Relaxed structures: Mo(110) on ZrO2(001) (baddeleyite structure)

The metal film is strained to fit the substrate, and the learned potential PET-MAD placed it. DFT then relaxed the substrate's upper half and the film's two nearest planes, with the rest of the film rigid.

The substrate's slab alone (48 O and 24 Zr atoms), relaxed in r2SCAN+rVV10:
72
Lattice="0 5.2324 0 -15.392 0 0 0 0 29.4818" pbc="T T F"
O -13.89 1.522 5.5
O -8.759 1.522 5.5
O -3.629 1.522 5.5
O -11.561 4.196 5.853
O -6.431 4.196 5.853
O -1.3 4.196 5.853
Zr -15.112 0.241 6.417
Zr -9.981 0.241 6.417
Zr -4.851 0.241 6.417
Zr -12.736 2.785 6.655
Zr -7.605 2.785 6.655
Zr -2.474 2.785 6.655
O -11.226 1.551 7.164
O -6.096 1.551 7.164
O -0.965 1.551 7.164
O -14.319 3.913 7.59
O -9.188 3.913 7.59
O -4.058 3.913 7.59
O -13.962 1.223 8.071
O -8.831 1.223 8.071
O -3.7 1.223 8.071
O -11.979 3.55 8.598
O -6.849 3.55 8.598
O -1.718 3.55 8.598
Zr -10.307 2.394 9.004
Zr -5.176 2.394 9.004
Zr -0.045 2.394 9.004
Zr -13.178 4.996 9.369
Zr -8.047 4.996 9.369
Zr -2.917 4.996 9.369
O -11.52 0.945 9.763
O -6.389 0.945 9.763
O -1.259 0.945 9.763
O -14.768 3.881 10.402
O -9.638 3.881 10.402
O -4.507 3.881 10.402
O -14.316 1.329 10.714
O -9.185 1.329 10.714
O -4.054 1.329 10.714
O -12.39 4.274 11.239
O -7.26 4.274 11.239
O -2.129 4.274 11.239
Zr -10.753 0.237 11.675
Zr -5.622 0.237 11.675
Zr -0.491 0.237 11.675
Zr -13.614 2.849 12.033
Zr -8.484 2.849 12.033
Zr -3.353 2.849 12.033
O -11.955 1.673 12.448
O -6.824 1.673 12.448
O -1.694 1.673 12.448
O -15.086 4.016 12.957
O -9.956 4.016 12.957
O -4.825 4.016 12.957
O -14.745 1.33 13.477
O -9.614 1.33 13.477
O -4.484 1.33 13.477
O -12.686 3.705 13.861
O -7.555 3.705 13.861
O -2.425 3.705 13.861
Zr -11.193 2.454 14.391
Zr -6.062 2.454 14.391
Zr -0.931 2.454 14.391
Zr -13.939 5.005 14.624
Zr -8.808 5.005 14.624
Zr -3.678 5.005 14.624
O -12.371 1.054 15.202
O -7.24 1.054 15.202
O -2.109 1.054 15.202
O -15.166 3.724 15.535
O -10.035 3.724 15.535
O -4.904 3.724 15.535

The strained film alone (48 Mo atoms), relaxed in r2SCAN+rVV10:
48
Lattice="0 5.2324 0 -15.392 0 0 0 0 29.4818" pbc="T T F"
Mo -10.545 0.232 17.718
Mo -2.849 0.232 17.718
Mo -7.98 1.104 17.718
Mo -0.284 1.104 17.718
Mo -13.11 1.977 17.718
Mo -5.414 1.977 17.718
Mo -10.545 2.849 17.718
Mo -2.849 2.849 17.718
Mo -7.98 3.721 17.718
Mo -0.284 3.721 17.718
Mo -13.11 4.593 17.718
Mo -5.414 4.593 17.718
Mo -14.392 0.232 19.914
Mo -6.696 0.232 19.914
Mo -11.827 1.104 19.914
Mo -4.131 1.104 19.914
Mo -9.261 1.976 19.914
Mo -1.565 1.976 19.914
Mo -14.392 2.848 19.914
Mo -6.696 2.848 19.914
Mo -11.827 3.72 19.914
Mo -4.131 3.72 19.914
Mo -9.261 4.592 19.914
Mo -1.565 4.592 19.914
Mo -10.545 0.228 22.193
Mo -2.849 0.228 22.193
Mo -7.979 1.1 22.193
Mo -0.283 1.1 22.193
Mo -13.11 1.972 22.193
Mo -5.414 1.972 22.193
Mo -10.545 2.844 22.193
Mo -2.849 2.844 22.193
Mo -7.979 3.716 22.193
Mo -0.283 3.716 22.193
Mo -13.11 4.588 22.193
Mo -5.414 4.588 22.193
Mo -14.393 0.228 24.416
Mo -6.697 0.228 24.416
Mo -11.827 1.1 24.416
Mo -4.131 1.1 24.416
Mo -9.262 1.972 24.416
Mo -1.566 1.972 24.416
Mo -14.393 2.844 24.416
Mo -6.697 2.844 24.416
Mo -11.827 3.716 24.416
Mo -4.131 3.716 24.416
Mo -9.262 4.589 24.416
Mo -1.566 4.589 24.416
